Relaxed structures: TiN on amorphous HfSiO4

The learned potential PET-MAD made the oxide and the electrode by melting and quenching. DFT then relaxed the atoms toward forces of 0.1 eV/Å.

A periodic stack of oxide and electrode (Hf19N54O76Si19Ti53), relaxed in r2SCAN:
221
Lattice="10.5 0 0 0 10.5 0 0 0 27.3173" pbc="T T T"
O 1.144 0.848 0.074
O 6.431 2.47 0.212
Si 10.365 1.821 0.307
O 7.699 7.475 0.284
O 2.568 9.242 0.344
O 5.731 9.555 0.599
Hf 9.82 8.219 0.883
O 3.847 6.683 0.992
Si 6.908 8.631 1.185
Hf 5.731 1.05 1.304
O 0.078 6.456 1.302
O 8.236 9.544 1.442
O 3.674 1.081 1.583
O 5.723 5.012 1.823
O 10.041 1.792 1.871
O 8.683 4.644 1.895
Hf 2.034 10.258 1.9
O 3.19 4.162 1.955
Si 4.162 5.486 1.998
O 0.123 9.56 2.169
O 7.408 1.381 2.415
Hf 7.016 3.654 2.399
Si 9.713 5.737 2.466
O 6.463 8.014 2.621
O 5.34 2.469 2.813
Hf 9.074 0.422 2.935
O 8.883 7.129 2.931
Hf 3.429 2.52 2.985
O 2.834 9.034 3.22
O 1.838 1.18 3.515
O 3.908 5.95 3.55
O 0.064 5.256 3.743
Si 7.645 7.828 3.735
O 8.133 9.285 4.239
O 7.092 4.298 4.254
O 9.181 1.185 4.775
Si 2.606 8.629 4.763
O 7.146 6.889 4.93
O 1.285 7.703 4.95
O 3.662 1.933 5.025
Si 2.272 1.065 5.121
Si 3.876 6.141 5.13
Si 6.723 5.382 5.364
O 3.823 7.737 5.406
Hf 0.684 5.916 5.471
O 2.523 10.032 5.594
Ti 8.055 0.049 5.835
O 5.164 5.417 5.777
O 2.629 5.353 5.887
O 1.196 1.753 6.032
N 6.625 1.013 6.332
O 10.039 4.121 6.422
O 9.755 6.565 6.704
O 7.488 5.048 6.759
Hf 9.972 2.029 6.886
Ti 4.836 1.495 6.951
Si 9.078 5.188 7.203
N 9.051 0.196 7.409
Ti 3.276 4.612 7.925
N 3.3 2.611 7.992
Ti 7.266 1.027 8.366
N 5.23 0.591 8.52
N 5.005 4.503 8.629
N 0.155 1.98 8.831
Ti 6.905 4.184 8.82
O 8.889 4.917 8.762
N 2.686 6.182 8.929
Ti 9.962 0.035 9.238
Ti 2.004 2.404 9.403
Ti 4.861 2.456 9.355
N 5.611 8.167 9.642
Ti 5.063 6.34 9.652
N 6.994 2.509 9.866
Ti 9.2 2.972 9.859
N 0.742 9.168 9.943
N 8.123 10.351 9.873
Ti 2.257 7.826 9.996
Ti 4.702 10.156 10.142
Ti 1.295 5.189 10.178
N 6.746 5.47 10.259
N 3.465 1.301 10.522
Ti 7.216 8.734 10.531
N 10.089 4.465 10.833
Ti 8.561 5.684 10.934
N 3.33 9.016 10.993
N 2.239 3.782 11.056
N 8.699 7.586 11.211
Ti 1.947 10.464 11.164
Ti 7.422 1.137 11.296
N 4.385 6.303 11.381
N 1.537 6.791 11.538
N 9.349 1.945 11.615
Ti 0.001 8.221 11.554
N 6.005 9.964 11.588
Ti 0.537 3.193 12.075
Ti 4.943 8.095 12.061
Ti 3.289 2.401 12.177
Ti 6.003 5.259 12.155
Ti 2.992 5.28 12.252
N 4.588 3.946 12.737
N 7.997 5.29 12.737
N 1.57 1.489 12.75
Ti 10.246 0.664 12.888
N 0.996 9.401 12.927
Ti 8.5 3.266 13.139
Ti 7.797 7.38 13.074
N 7.096 1.377 13.249
Ti 2.284 7.75 13.301
Ti 5.521 10.419 13.495
N 4.216 1.331 13.655
N 4.025 8.903 13.675
N 0.007 3.931 13.827
N 5.928 6.5 13.764
Ti 2.66 10.493 13.8
Ti 5.731 2.775 13.851
N 2.614 5.881 14.169
Ti 4.466 5.162 14.504
Ti 10.33 8.626 14.491
N 9.75 1.51 14.55
Ti 1.219 2.326 14.728
Ti 0.315 5.783 14.712
N 9.069 6.982 14.747
N 7.577 3.536 14.84
Ti 7.563 5.54 14.789
Ti 7.675 0.667 15.062
Ti 5.372 7.815 15.175
N 1.328 7.803 15.314
N 2.039 0.499 15.528
N 4.988 3.4 15.531
N 5.795 10.472 15.526
Ti 9.412 3.273 15.637
Ti 4.06 1.558 15.724
N 8.962 9.695 15.659
N 2.474 3.024 16.08
Ti 2.874 6.805 16.071
N 4.822 5.957 16.265
Ti 8.256 8.074 16.314
N 10.367 4.926 16.359
N 3.873 8.504 16.441
Ti 9.825 0.728 16.497
N 8.242 1.83 16.743
Ti 6.799 3.232 16.7
N 6.461 8.106 16.996
Ti 2.291 9.43 16.983
Ti 3.937 4.049 17.108
N 7.604 5.121 17.107
Ti 5.181 9.69 17.106
Ti 1.911 1.464 17.379
N 2.567 5.488 17.512
N 3.698 0.472 17.626
Ti 1.243 4.102 17.57
Ti 6.133 6.285 17.559
Ti 9.421 5.74 17.823
N 9.328 7.646 17.898
N 0.559 10.474 17.879
N 5.393 3.024 18.085
N 1.723 8.081 18.469
N 2.63 2.88 18.641
Ti 0.086 8.864 18.732
Ti 4.167 1.911 18.909
N 0.318 5.167 18.98
Ti 1.926 6.293 19.09
O 5.996 6.632 19.503
O 6.692 9.488 20.026
Si 6.507 7.9 20.381
O 4.231 0.804 20.635
O 10.304 8.781 20.836
Hf 4.438 6.02 21.027
O 7.935 7.359 21.003
O 5.424 4.28 21.148
O 2.248 5.82 21.089
O 5.224 7.956 21.388
Si 9.378 7.661 21.587
Hf 5.908 10.441 21.627
O 1.892 0.236 21.767
Si 3.238 1.066 21.887
O 6.439 1.812 21.85
O 10.226 6.35 21.941
O 9.643 1.052 22.104
O 0.522 3.795 22.076
Si 1.028 5.366 22.074
Si 6.336 3.428 22.163
O 7.914 3.886 22.151
O 3.028 2.578 22.358
Hf 0.295 10.009 22.575
Hf 9.371 2.817 22.805
O 4.241 0.307 23.029
O 4.287 6.009 22.982
O 9.179 8.562 22.994
O 6.742 9.444 23.115
O 1.567 5.442 23.62
O 5.864 3.672 23.727
Hf 1.991 3.188 23.937
O 1.273 8.751 23.938
Si 7.841 8.703 23.993
O 8.179 1.842 24.453
O 7.736 7.181 24.5
O 10.441 0.346 24.571
O 10.453 3.343 24.581
Si 4.034 0.557 24.669
O 2.515 1.222 24.73
Hf 4.435 5.393 24.771
O 3.313 3.798 25.094
Hf 1.166 7.079 25.078
Si 8.986 0.632 25.231
O 8.175 9.724 25.22
O 5.259 1.349 25.301
O 3.747 9.655 25.412
Hf 6.578 2.862 25.501
O 2.927 6.38 25.681
O 8.274 4.252 25.846
O 5.459 7.08 25.815
Hf 1.628 9.893 25.814
Si 9.91 4.217 25.892
O 10.287 5.767 25.859
O 5.878 4.664 26.066
Hf 7.218 6.185 26.1
O 0.105 8.501 26.428
Hf 3.767 7.901 26.717
O 9.13 1.14 26.761
O 0.028 3.36 27.124

A periodic stack of oxide and electrode (Hf19N54O76Si19Ti53), relaxed in r2SCAN:
221
Lattice="10.5 0 0 0 10.5 0 0 0 26.8381" pbc="T T T"
O 1.229 4.457 0.181
O 1.711 7.639 0.234
O 2.434 0.057 0.345
O 4.989 0.869 0.338
O 8.766 1.018 0.292
O 3.648 5.455 0.264
O 3.293 2.807 0.653
O 7.333 8.902 0.847
Si 2.658 4.341 0.854
Hf 1.089 9.415 1.128
Hf 5.536 9.506 1.058
O 9.724 3.172 1.445
Hf 8.428 7.354 1.36
Si 9.489 1.597 1.609
O 9.34 5.524 1.811
Hf 4.827 2.237 1.939
O 5.676 3.95 1.928
O 0.299 0.74 2.024
O 6.761 6.456 2.054
O 6.192 0.735 2.447
O 9.83 8.547 2.399
O 2.606 4.448 2.47
O 4.572 8.804 2.652
Si 6.255 5.164 2.879
O 8.591 1.649 3.005
O 2.246 9.912 3.135
Hf 9.407 4.192 3.369
Si 7.351 0.72 3.578
O 7.503 4.452 3.606
O 4.016 2.041 3.734
O 7.827 9.69 3.736
Si 1.767 4.342 3.837
Si 3.525 9.102 3.802
O 0.899 2.914 3.883
O 0.567 5.429 3.909
Si 9.299 9.012 3.905
O 5.114 5.551 3.996
Hf 1.149 0.861 4.078
O 2.874 7.847 4.603
O 10.237 10.143 4.557
O 9.135 7.688 4.769
O 6.788 1.385 4.923
O 2.825 4.492 5.03
O 4.192 10.05 4.989
Si 4.333 5.064 5.333
Hf 5.004 1.909 5.447
O 9.336 4.467 5.464
O 2.012 0.571 5.854
Hf 10.027 6.31 5.861
O 5.107 3.787 5.969
Si 2.834 7.4 6.191
O 4.063 6.329 6.342
Si 3.325 10.289 6.413
O 1.391 6.788 6.568
O 3.092 8.807 7.043
O 4.338 0.869 7.091
N 9.2 2.052 7.262
Ti 9.085 3.964 7.432
N 9.008 6.33 7.622
Ti 0.445 2.067 8.161
N 0.401 4.025 8.256
Ti 8.872 8.298 8.575
N 2.326 1.944 8.673
Ti 0.394 6.114 8.729
Ti 8.233 1.554 8.905
N 8.008 3.82 9.028
N 8.549 10.114 8.989
Ti 4.237 2.029 9.092
Ti 2.266 3.974 9.21
N 4.36 3.954 9.306
N 0.164 8.134 9.277
N 6.256 1.713 9.384
N 2.308 6.061 9.421
Ti 8.074 5.859 9.465
N 10.126 1.583 9.965
Ti 6.24 3.76 9.985
Ti 0.011 10.049 9.972
N 7.864 7.799 10.147
Ti 9.905 3.638 10.248
Ti 4.139 5.856 10.232
Ti 2.1 7.987 10.191
N 9.83 5.635 10.471
Ti 1.765 1.543 10.59
N 1.936 9.946 10.551
N 3.869 1.464 10.933
N 6.369 5.639 10.931
N 4.123 7.943 10.909
N 1.39 3.523 11.018
Ti 7.88 9.659 10.993
Ti 5.883 1.325 11.25
Ti 1.358 5.49 11.182
Ti 9.8 7.48 11.215
Ti 6.086 7.682 11.386
Ti 3.673 9.952 11.522
N 9.729 9.575 11.782
N 6.026 3.104 11.891
N 3.558 5.32 11.883
N 1.293 7.397 11.931
Ti 9.457 1.3 11.984
N 8.973 3.401 11.979
Ti 8.191 5.22 12.066
N 7.555 0.865 12.203
Ti 5.377 4.735 12.652
N 7.07 8.693 12.678
Ti 1.106 9.359 12.703
Ti 3.161 7.189 12.758
Ti 3.585 2.046 12.873
N 9.018 6.758 12.941
N 2.443 0.347 12.971
Ti 0.362 3.566 13.018
Ti 7.55 2.658 13.304
N 4.933 0.711 13.381
Ti 8.949 8.681 13.705
Ti 6.623 10.309 13.706
N 7.08 4.795 13.787
Ti 0.607 6.619 13.766
N 1.981 2.871 13.861
N 9.838 2.09 13.965
N 4.622 3.531 14.242
N 2.475 5.932 14.162
N 2.123 8.352 14.263
N 10.479 9.998 14.333
Ti 1.298 1.112 14.417
N 10.306 4.85 14.505
Ti 3.633 9.861 14.465
Ti 8.524 5.833 14.691
Ti 2.917 4.281 14.864
N 7.136 1.645 15.024
Ti 9.19 0.733 15.243
Ti 5.118 1.885 15.268
N 9.824 7.382 15.262
N 7.792 9.456 15.257
Ti 5.769 5.006 15.423
Ti 10.19 3.275 15.726
Ti 2.973 7.116 15.748
Ti 0.706 8.668 15.685
N 3.272 0.908 15.77
Ti 5.966 8.258 15.862
N 4.065 8.687 16.066
N 7.065 6.534 16.176
N 0.524 1.451 16.298
N 3.99 5.438 16.341
N 1.427 4.084 16.497
Ti 0.032 5.748 16.543
Ti 8.57 8.008 16.641
Ti 7.051 0.231 16.71
N 8.865 4.27 16.703
Ti 2.318 2.238 16.949
Ti 7.33 2.866 16.994
Ti 4.458 10.263 17.122
N 8.595 1.222 17.3
N 5.647 1.483 17.33
N 1.601 7.007 17.281
N 10.145 9.263 17.387
N 6.233 9.168 17.468
Ti 2.632 5.031 17.589
Ti 7.785 5.456 17.721
Ti 10.277 0.61 17.846
N 9.354 6.652 17.97
N 3.19 3.335 18.336
Ti 4.951 2.822 18.491
Ti 0.269 7.802 18.491
N 6.504 4.04 18.6
O 0.298 1.226 19.636
O 0.863 9.217 20.057
O 7.995 5.539 20.28
O 10.317 4.152 20.443
O 10.364 6.865 20.445
O 4.912 2.883 20.556
Hf 6.228 4.59 20.701
Si 0.287 0.147 20.84
Si 9.488 5.542 20.827
O 2.163 2.827 20.883
O 4.811 5.907 21.219
Si 0.624 3.037 21.272
O 9.362 9.889 21.268
Si 3.642 2.516 21.497
Hf 0.783 8.116 21.773
O 2.82 8.311 21.807
O 10.4 1.716 21.93
O 3.679 0.989 22.019
O 1.226 10.268 22.255
O 9.508 5.548 22.48
O 1.536 6.155 22.45
Hf 3.602 6.628 22.545
O 6.824 4.197 22.609
O 3.752 3.627 22.701
O 7.328 7.974 22.805
O 6.886 0.374 22.86
O 0.76 3.686 22.907
Hf 8.464 9.599 22.934
Hf 3.185 9.931 23.114
Si 0.403 5.261 23.254
O 4.705 8.198 23.469
O 10.097 8.312 23.489
Hf 0.671 1.677 23.91
Si 6.251 7.961 24
Si 6.293 0.377 24.346
O 9.406 0.427 24.346
Si 3.618 3.88 24.291
O 3.463 5.528 24.345
O 4.673 0.464 24.497
Hf 6.647 4.577 24.503
O 2.207 7.984 24.494
O 2.086 0.396 24.55
O 6.219 6.524 24.741
O 0.294 5.63 24.806
O 2.468 2.871 24.856
O 6.71 9.326 24.863
O 5.01 3.524 25.039
O 7.178 1.483 25.196
Hf 0.3 7.811 25.345
O 9.956 2.558 25.365
Si 8.787 1.399 25.546
O 8.079 4.302 25.758
Hf 3.369 1.268 25.995
Hf 3.333 7.077 26.008
O 10.393 9.386 26.444
O 9.327 6.809 26.486
O 4.588 8.412 26.56
Hf 9.791 4.727 26.73

A periodic stack of oxide and electrode (Hf19N54O76Si19Ti53), relaxed in r2SCAN:
221
Lattice="10.5 0 0 0 10.5 0 0 0 26.0282" pbc="T T T"
Hf 7.673 2.108 0.163
O 3.014 5.604 0.277
Hf 0.812 2.403 0.452
Hf 10.129 6.822 0.517
Si 2 9.486 0.736
O 7.868 10.37 0.746
O 1.068 8.193 0.824
O 5.133 7.391 1.235
O 9.491 2.216 1.264
O 8.589 7.72 1.259
Si 4.951 9.002 1.333
O 1.176 0.28 1.474
O 3.387 9.317 1.587
O 7.236 3.226 1.948
O 0.16 5.48 1.925
Hf 3.938 6.046 1.874
O 2.029 2.951 2.019
O 4.5 4.011 2.361
Hf 8.05 9.063 2.575
O 5.887 9.509 2.557
O 4.233 1.514 2.898
Si 3.338 2.838 2.888
Si 6.106 3.915 2.875
Si 0.54 0.152 3.053
O 9.912 9.517 3.066
O 6.271 5.509 3.196
O 2.892 6.857 3.316
O 7.555 0.587 3.542
Hf 8.585 2.268 3.5
Si 10.369 5.421 3.494
O 10.389 1.504 3.613
O 8.78 5.117 3.7
O 7.69 7.606 3.992
O 1.82 10.343 3.983
Hf 5.503 0.587 4.062
O 6.317 3.057 4.202
Si 7.496 6.04 4.227
O 0.388 6.789 4.217
O 0.583 4.206 4.341
O 3.06 3.293 4.449
Si 1.956 6.948 4.634
O 4.253 9.694 4.744
Si 2.727 9.801 5.203
Si 1.914 4.134 5.282
O 8.43 2.362 5.48
O 2.368 5.672 5.548
O 2.034 8.315 5.542
O 7.257 5.418 5.721
O 5.219 1.531 5.828
Hf 6.654 3.336 6.401
O 2.565 0.213 6.545
O 1.862 3.378 6.708
Hf 3.723 2.201 6.957
Ti 8.819 1.326 7.092
Ti 0.135 8.751 7.172
O 4.888 3.81 7.289
N 9.613 7.236 7.422
Ti 8.094 5.934 7.568
N 9.37 10.087 7.64
N 7.185 1.884 7.94
N 9.938 2.436 8.028
N 6.557 6.604 8.322
Ti 0.557 4.104 8.35
Ti 2.87 10.067 8.528
N 4.167 1.23 8.624
N 1.284 8.622 8.682
N 4.121 8.663 8.821
Ti 8.222 3.39 8.89
N 1.672 5.786 8.885
N 9.419 5.032 8.994
Ti 10.453 6.792 9.14
Ti 5.537 4.941 9.198
Ti 6.046 0.793 9.315
Ti 5.768 7.912 9.437
Ti 2.672 7.485 9.505
Ti 8.792 9.523 9.484
Ti 0.265 1.54 9.559
N 2.002 0.524 9.998
N 1.135 3.211 9.97
N 6.869 9.582 9.956
N 3.987 3.842 10.245
N 6.907 4.16 10.213
Ti 3.585 1.929 10.383
Ti 2.151 4.737 10.442
N 5.088 6.368 10.528
N 9.707 8.082 10.487
N 9.74 0.238 10.567
Ti 0.995 9.458 10.739
Ti 9.916 3.913 11.124
N 5.205 1.216 11.268
Ti 6.726 2.506 11.318
N 2.39 8.191 11.415
N 0.756 5.335 11.686
Ti 6.813 5.41 11.818
Ti 4.176 7.382 11.965
Ti 4.234 4.519 12.145
Ti 8.896 8.332 12.203
Ti 6.469 10.234 12.18
Ti 9.707 0.885 12.437
N 7.438 7.22 12.383
N 8.753 4.819 12.467
Ti 1.389 6.843 12.637
N 7.702 1.319 12.697
N 0.991 10.381 12.729
N 6.026 3.715 12.807
N 4.886 8.995 12.807
N 3.007 3.143 12.857
N 10.291 2.693 13.017
Ti 2.719 9.409 13.132
N 4.877 6.123 13.314
Ti 4.667 2.099 13.406
Ti 1.796 1.716 13.477
Ti 8.078 3.227 13.451
Ti 0.191 4.577 13.466
N 10.082 7.487 13.617
Ti 8.494 6.201 13.836
N 3.49 0.545 13.908
Ti 6.181 7.607 13.956
Ti 0.14 9.283 14.331
N 7.12 9.374 14.32
N 1.679 5.676 14.357
Ti 5.601 4.761 14.598
Ti 7.795 0.736 14.718
Ti 3.375 6.907 14.735
Ti 5.085 9.87 14.746
N 9.796 0.554 14.801
N 4.738 2.98 15.136
Ti 2.848 3.894 15.072
N 2.052 8.747 15.054
Ti 10.16 2.54 15.304
N 1.696 2.106 15.374
N 7.986 2.765 15.382
N 7.087 6.366 15.394
N 4.8 8.045 15.406
Ti 0.241 6.459 15.526
Ti 2.673 0.197 15.786
N 4.052 5.479 15.845
Ti 8.304 4.751 16.02
Ti 7.879 8.693 16.142
N 9.953 8.571 16.303
N 4.516 0.217 16.549
N 10.203 4.82 16.498
Ti 9.882 0.192 16.745
Ti 5.685 6.836 16.736
N 7.87 0.167 16.789
Ti 4.544 2.199 16.851
Ti 1.26 8.574 17.002
Ti 7.94 2.199 17.245
N 1.372 0.017 17.313
N 3.024 3.354 17.308
Ti 1.535 2.002 17.357
N 10.01 2.137 17.463
N 6.569 8.395 17.474
Ti 3.304 5.235 17.607
Ti 6.153 10.418 17.591
N 1.818 6.722 17.658
N 8.008 4.172 17.927
N 6.074 2.137 18.075
Ti 9.946 4.025 18.204
N 5.078 5.486 18.219
Ti 6.279 4.074 18.646
O 0.551 8.251 19.146
O 1.272 4.698 19.163
Si 0.942 6.511 19.176
O 9.803 6.068 19.455
O 8.676 9.467 19.692
O 5.963 9.802 19.694
O 3.15 0.028 19.923
Si 10.221 9.16 20.205
O 0.505 0.076 20.326
O 1.882 2.358 20.335
O 9.39 3.513 20.322
Si 7.297 8.931 20.351
Si 4.439 9.665 20.418
O 6.71 4.583 20.476
O 4.191 8.093 20.455
Si 1.908 0.796 20.686
O 1.738 6.522 20.739
O 7.31 7.346 20.706
Hf 8.547 5.465 20.932
Hf 1.724 4.301 21.106
O 3.713 4.802 21.206
O 7.914 1.403 21.486
Si 8.908 2.64 21.613
O 10.085 8.395 21.622
O 5.449 2.294 21.766
O 7.107 9.422 21.938
O 4.659 10.302 21.884
Hf 5.405 4.179 22.014
Hf 3.725 6.942 22.001
O 0.022 5.197 22.147
O 1.99 0.682 22.4
O 10.205 2.067 22.403
O 8.205 3.864 22.488
Hf 6.354 0.801 22.574
O 5.546 6.116 22.632
O 2.305 8.401 22.637
Hf 0.677 7.122 22.674
O 8.378 6.326 22.89
O 1.896 3.232 23.02
Hf 6.853 7.63 22.967
Si 1.065 1.84 23.221
O 2.411 5.88 23.225
O 4.764 8.263 23.411
Hf 3.46 9.783 23.587
O 4.56 1.052 24.048
O 4.534 3.79 24.013
Hf 9.406 4.816 24.099
O 7.211 0.687 24.507
O 0.057 6.746 24.538
O 7.463 8.542 24.633
O 0.723 1.42 24.727
Hf 2.569 4.52 24.674
Si 4.483 2.403 24.961
O 8.384 3.406 25.035
O 0.632 4.123 25.314
O 2.451 9.83 25.271
Si 7.047 9.839 25.466
O 2.993 2.655 25.598
O 5.68 2.425 26.025
O 5.485 9.653 25.968

A periodic stack of oxide and electrode (Hf19N54O76Si19Ti53), relaxed in r2SCAN:
221
Lattice="10.5 0 0 0 10.5 0 0 0 26.2735" pbc="T T T"
Si 10.444 1.88 0.166
Hf 4.257 1.988 0.252
O 9.168 6.632 0.34
O 0.098 0.265 0.394
O 3.256 10.409 0.473
O 6.178 2.236 0.553
Si 7.689 2.669 0.922
O 1.386 5.139 0.943
O 7.84 4.249 1.034
O 6.621 7.438 1.089
Hf 0.354 6.849 1.254
O 9.499 8.764 1.54
O 0.44 2.566 1.567
O 1.442 8.921 1.736
Si 0.09 9.924 1.789
O 3.354 2.226 1.936
O 3.647 5.474 1.877
Si 2.967 9.598 1.9
Hf 7.908 5.946 2.01
O 4.066 8.463 2.046
Hf 2.215 3.773 2.258
O 8.084 1.865 2.361
O 6.416 10.184 2.534
O 9.792 6.016 2.782
O 10.458 0.304 3.082
Si 7.056 0.927 3.312
Hf 5.616 8.427 3.298
O 2.832 10.46 3.264
O 7.025 4.87 3.461
Si 3.537 5.83 3.51
Hf 10.125 2.265 3.594
O 0.73 3.949 3.623
O 7.569 7.579 3.553
O 2.008 6.52 3.664
O 6.013 1.934 4.016
O 3.277 4.298 4.021
O 4.75 6.718 4.018
O 8.089 0.351 4.46
Hf 0.416 5.813 4.635
O 8.869 3.367 4.656
O 4.755 9.51 4.729
Si 7.715 4.473 4.841
Si 3.389 10.377 4.8
Si 8.45 7.509 4.936
O 10.052 7.692 4.937
O 0.856 1.819 5.183
O 8.456 5.883 5.343
O 3.597 1.385 5.439
O 2.308 9.689 5.841
Hf 5.437 2.2 5.875
O 7.658 8.603 5.906
O 6.733 3.871 6.013
Si 7.794 10.28 5.986
O 1.187 4.853 6.203
Hf 2.186 3.161 6.34
Hf 0.573 0.326 6.503
O 6.512 0.617 6.513
O 4.14 3.619 6.716
O 9.149 0.047 6.811
Ti 2.808 9.326 7.816
Ti 6.927 4.311 7.973
N 8.318 5.467 7.994
N 1.566 0.086 8.33
N 5.672 5.686 8.534
N 2.311 3.172 8.562
Ti 3.979 4.372 8.63
Ti 7.18 6.96 8.622
Ti 0.872 1.924 8.883
N 6.107 8.495 9.03
N 2.873 5.949 9.246
N 10.084 3.362 9.335
Ti 4.509 7.18 9.306
Ti 1.21 4.72 9.394
Ti 8.325 2.069 9.509
N 6.741 0.899 9.551
N 3.382 8.837 9.644
Ti 5.205 10.115 9.67
Ti 8.98 5.017 9.814
N 7.276 3.701 9.931
N 0.078 6.323 9.863
Ti 1.681 7.491 9.927
Ti 5.543 2.361 10.137
N 3.955 1.141 10.221
Ti 2.197 10.376 10.33
N 7.762 6.612 10.468
N 4.427 3.999 10.637
Ti 6.099 5.245 10.618
N 0.589 9.076 10.579
Ti 9.478 7.895 10.665
Ti 2.779 2.683 10.763
N 1.088 1.425 10.904
N 8.334 9.425 10.98
Ti 9.94 0.06 11.246
N 4.923 6.871 11.2
Ti 6.735 8.226 11.163
N 1.613 4.279 11.323
Ti 3.265 5.534 11.339
Ti 10.452 3.009 11.367
N 8.798 1.738 11.475
Ti 7.207 0.43 11.578
Ti 3.771 8.493 11.749
N 5.488 9.718 11.66
N 9.281 4.605 11.919
N 2.102 7.15 11.905
Ti 7.647 3.34 11.961
Ti 0.448 5.816 11.959
N 5.981 2.082 12.141
Ti 4.322 0.773 12.296
N 2.603 10.003 12.413
Ti 8.173 6.239 12.517
N 9.804 7.399 12.511
Ti 4.799 3.622 12.675
N 6.466 4.916 12.668
Ti 0.895 8.677 12.67
N 3.154 2.354 12.897
Ti 1.56 1.042 13.01
Ti 5.239 6.534 13.227
N 6.975 7.736 13.165
N 10.336 10.343 13.224
Ti 2.063 4 13.445
N 3.671 5.189 13.406
N 7.514 0.207 13.627
Ti 9.13 1.394 13.628
Ti 6.032 9.422 13.673
N 4.167 8.058 13.846
N 7.954 3.015 13.935
Ti 9.617 4.2 13.944
N 0.794 5.402 13.993
Ti 2.483 6.746 13.97
N 4.713 0.41 14.234
Ti 6.497 1.758 14.277
Ti 2.919 9.474 14.474
Ti 6.866 4.563 14.567
N 8.51 5.74 14.607
N 1.208 8.237 14.783
Ti 3.534 2.061 14.899
N 1.989 0.727 14.982
Ti 10.204 6.768 15.039
N 5.306 3.213 15.121
Ti 7.425 7.39 15.061
N 10.219 2.846 15.169
Ti 10.296 9.687 15.281
Ti 4.125 4.889 15.354
N 5.82 6.12 15.378
N 2.526 3.619 15.523
N 9.006 8.375 15.662
N 6.215 8.968 15.73
N 3.14 6.413 16.015
Ti 4.856 10.333 16.052
N 7.567 1.722 16.334
Ti 0.804 4.063 16.319
Ti 4.753 7.603 16.328
Ti 9.541 1.778 16.56
N 0.489 6.101 16.628
Ti 1.812 7.547 16.608
N 3.278 9.15 16.689
Ti 2.087 0.274 16.907
Ti 5.964 2.119 17.05
N 0.11 0.179 17.151
Ti 6.794 9.192 17.586
N 0.217 2.865 17.724
N 5.616 0.23 17.878
N 5.463 8.083 18.125
Ti 4.132 9.696 18.529
O 5.841 3.257 18.559
Ti 0.695 1.354 18.817
N 2.588 0.666 18.907
O 10.084 7.975 19.129
O 7.909 9.577 19.655
Si 9.442 9.191 20.009
O 6.912 1.388 20.088
Si 6.077 2.804 20.07
O 1.249 2.717 20.266
O 10.425 10.423 20.335
Si 0.21 7.207 20.477
O 10.478 5.656 20.595
Si 6.903 10.434 20.724
Hf 2.92 1.651 20.778
O 4.685 2.461 20.846
O 5.505 9.529 20.759
O 1.544 7.95 20.93
O 6.93 3.849 20.958
O 9.564 8.219 21.433
Hf 0.962 4.173 21.556
O 2.694 5.165 21.595
O 2.759 10.472 21.81
O 4.266 7.353 21.932
Si 5.481 8.424 22.041
O 6.916 7.729 22.146
Hf 1.095 9.631 22.099
O 7.42 10.498 22.244
Si 3.76 5.908 22.519
O 2.138 2.558 22.703
O 10.279 3.313 22.903
Hf 6.777 4.186 22.861
O 5.02 5.052 22.983
O 0.337 0.63 23.158
Hf 8.573 7.274 23.235
O 8.215 5.388 23.333
O 0.275 6.704 23.329
O 5.145 9.39 23.348
Si 0.755 2.154 23.508
O 6.763 2.475 23.788
O 2.023 8.745 23.827
O 2.888 6.227 23.949
Hf 6.493 0.566 23.966
Si 1.516 7.19 24.18
O 9.383 8.608 24.512
O 4.557 0.859 24.764
Hf 3.684 9.56 24.814
O 7.079 7.448 24.892
O 0.839 2.273 25.15
O 7.283 10.25 25.527
O 4.559 8.064 25.661
O 1.603 7.144 25.8
O 3.361 3.633 25.905
O 5.237 5.645 25.882
Si 5.863 7.102 25.918
Hf 3.235 5.545 26.13
Hf 8.322 8.666 26.096
O 8.869 2.174 26.181
